Relaxed surfaces of Lu2Ni2Pb (Cmmm)

Miller indices refer to the conventional cell with roughly a = 3.9 Å, b = 13.9 Å, c = 3.6 Å. A slab's termination, or an adsorbate's site, needn't be the most stable one. Unless it was free, the lattice is the bulk crystal's, which may come from another functional.

A (010) slab (4 Lu, 4 Ni and 2 Pb atoms), relaxed in RPBE with the first 6 atoms held:
10
Lattice="3.6683 0 0 0 3.9986 0 0 0 27.4719" pbc="T T F"
Pb 1.834 1.999 6.265
Lu 0 0 8.388
Ni 1.834 1.999 9.219
Ni 1.834 0 10.642
Lu 0 1.999 11.466
Pb 1.834 0 13.506
Lu 0 1.999 15.547
Ni 1.834 0 16.392
Ni 1.834 1.999 17.787
Lu 0 0 18.542

A (010) slab with CO added as an adsorbate (1 C, 8 Lu, 8 Ni, 1 O and 4 Pb atoms), relaxed in RPBE with the first 12 atoms held:
22
Lattice="3.6683 3.9986 0 -3.6683 3.9986 0 0 0 27.4719" pbc="T T F"
Pb -1.834 1.999 6.265
Pb 1.834 1.999 6.265
Lu 0 0 8.388
Lu 0 3.999 8.388
Ni -1.834 1.999 9.219
Ni 1.834 1.999 9.219
Ni -1.834 3.999 10.642
Ni 1.834 3.999 10.642
Lu 0 1.999 11.466
Lu 0 5.998 11.466
Pb -1.834 3.999 13.506
Pb 1.834 3.999 13.506
Lu 0.013 1.999 15.524
Lu -0.012 5.998 15.523
Ni 1.835 3.939 16.382
Ni -1.834 4.058 16.381
Ni -1.833 1.999 17.67
Ni -1.834 5.997 18.003
Lu -3.668 3.998 18.454
Lu 0 3.999 18.453
C 1.838 2.002 19.764
O 1.839 2.006 20.963

A (010) slab with CO added as an adsorbate (1 C, 8 Lu, 8 Ni, 1 O and 4 Pb atoms), relaxed in RPBE with the first 12 atoms held:
22
Lattice="3.6683 3.9986 0 -3.6683 3.9986 0 0 0 27.4719" pbc="T T F"
Pb -1.834 1.999 6.265
Pb 1.834 1.999 6.265
Lu 0 0 8.388
Lu 0 3.999 8.388
Ni -1.834 1.999 9.219
Ni 1.834 1.999 9.219
Ni -1.834 3.999 10.642
Ni 1.834 3.999 10.642
Lu 0 1.999 11.466
Lu 0 5.998 11.466
Pb -1.834 3.999 13.506
Pb 1.834 3.999 13.506
Lu 0.017 2.007 15.515
Lu -0.023 6.001 15.547
Ni -1.848 4.014 16.345
Ni 1.854 3.995 16.386
Ni -1.8 2.033 17.687
Ni -1.799 5.968 17.845
Lu 0.031 4.002 18.465
Lu 0.029 0.054 18.602
C 2.059 2.295 19.561
O 2.524 2.974 20.496
